Relaxed crystal structures

CaAsO2Cl (P21/m), relaxed in r2SCAN:
{"group": "P2_1/m", "cell": {"a": 6.488, "b": 4.017, "c": 7.103, "beta": 104.75}, "sites": [["Ca", "2e", 0.1945, 0.25, 0.4308], ["As", "2e", 0.1389, 0.25, 0.9121], ["O", "2e", 0.9536, 0.25, 0.0726], ["O", "2e", 0.9849, 0.25, 0.6688], ["Cl", "2e", 0.5702, 0.25, 0.3171]]}

AsCl5 (Pmmn), relaxed in r2SCAN:
{"group": "Pmmn", "origin": 2, "cell": {"a": 7.261, "b": 7.751, "c": 6.389}, "sites": [["As", "2a", 0.25, 0.25, 0.8278], ["Cl", "2a", 0.25, 0.25, 0.164], ["Cl", "4f", 0.5035, 0.25, 0.6529], ["Cl", "4e", 0.25, 0.5394, 0.8291]]}

AsCl5 (Pmmn), relaxed in r2SCANh:
{"group": "Pmmn", "origin": 2, "cell": {"a": 7.27, "b": 7.765, "c": 6.403}, "sites": [["As", "2a", 0.25, 0.25, 0.828], ["Cl", "2a", 0.25, 0.25, 0.162], ["Cl", "4f", 0.5022, 0.25, 0.6545], ["Cl", "4e", 0.25, 0.5377, 0.8292]]}

Ca3AsCl3 (I4132), relaxed in r2SCAN:
{"group": "I4_132", "cell": {"a": 11.569}, "sites": [["As", "8a", 0.125, 0.125, 0.125], ["Ca", "24g", 0.125, 0.1223, 0.3723], ["Cl", "24h", 0.125, 0.3711, 0.8789]]}

Ca5AsCl7 (R-3m), relaxed in r2SCAN:
{"group": "R-3m", "cell": {"a": 8.126, "c": 40.027}, "sites": [["Ca", "3a", 0, 0, 0], ["Ca", "18h", 0.1636, 0.8364, 0.0834], ["Ca", "9d", 0.5, 0, 0.5], ["As", "6c", 0, 0, 0.1264], ["Cl", "6c", 0, 0, 0.3838], ["Cl", "18h", 0.8479, 0.1521, 0.043], ["Cl", "18h", 0.4991, 0.5009, 0.1243]]}

Ca4AsCl5 (P-3m1), relaxed in r2SCAN:
{"group": "P-3m1", "cell": {"a": 8.125, "c": 19.979}, "sites": [["Ca", "1a", 0, 0, 0], ["Ca", "6i", 0.1634, 0.8366, 0.1672], ["Ca", "6i", 0.8332, 0.1668, 0.334], ["Ca", "3f", 0.5, 0, 0.5], ["As", "2c", 0, 0, 0.2531], ["As", "2d", "2/3", "1/3", 0.4168], ["Cl", "2d", "1/3", "2/3", 0.1013], ["Cl", "6i", 0.8479, 0.1521, 0.0861], ["Cl", "6i", 0.4995, 0.5005, 0.2491], ["Cl", "6i", 0.1672, 0.8328, 0.417]]}

Ca3AsCl3 (Pm-3m), relaxed in r2SCANh:
{"group": "Pm-3m", "cell": {"a": 5.743}, "sites": [["As", "1a", 0, 0, 0], ["Ca", "3d", 0.5, 0, 0], ["Cl", "3c", 0, 0.5, 0.5]]}

As2O3 (P21/c), relaxed in r2SCAN:
{"group": "P2_1/n", "cell": {"a": 5.417, "b": 13.178, "c": 4.581, "beta": 94.34}, "sites": [["As", "4e", 0.2518, 0.1029, 0.0406], ["As", "4e", 0.3545, 0.3488, 0.0047], ["O", "4e", 0.4266, 0.2172, 0.0705], ["O", "4e", 0.6508, 0.3949, 0.1594], ["O", "4e", 0.9525, 0.1435, 0.1405]]}

Ca4AsCl5 (R-3m), relaxed in r2SCAN:
{"group": "R-3m", "cell": {"a": 8.116, "c": 57.692}, "sites": [["Ca", "3a", 0, 0, 0], ["Ca", "18h", 0.4972, 0.5028, 0.0514], ["Ca", "18h", 0.1665, 0.8335, 0.1091], ["Ca", "9d", 0.5, 0, 0.5], ["As", "6c", 0, 0, 0.4141], ["As", "6c", 0, 0, 0.1378], ["Cl", "6c", 0, 0, 0.3049], ["Cl", "18h", 0.1642, 0.8358, 0.0263], ["Cl", "18h", 0.83, 0.17, 0.0805], ["Cl", "18h", 0.4999, 0.5001, 0.138]]}

Ca4AsCl5 (Cmmm), relaxed in r2SCAN:
{"group": "Cmmm", "cell": {"a": 5.732, "b": 17.209, "c": 5.619}, "sites": [["As", "2a", 0, 0, 0], ["Ca", "2b", 0.5, 0, 0], ["Ca", "2d", 0, 0, 0.5], ["Ca", "4i", 0, 0.1655, 0], ["Cl", "2c", 0.5, 0, 0.5], ["Cl", "4i", 0, 0.3287, 0], ["Cl", "4j", 0, 0.162, 0.5]]}
